Relaxed crystal structures

Ti2V7Fe (P4/mmm), relaxed in r2SCAN:
{"group": "P4/mmm", "cell": {"a": 3.015, "c": 15.213}, "sites": [["Fe", "1a", 0, 0, 0], ["Ti", "2h", 0.5, 0.5, 0.095], ["V", "2g", 0, 0, 0.2074], ["V", "2h", 0.5, 0.5, 0.3058], ["V", "2g", 0, 0, 0.4018], ["V", "1d", 0.5, 0.5, 0.5]]}
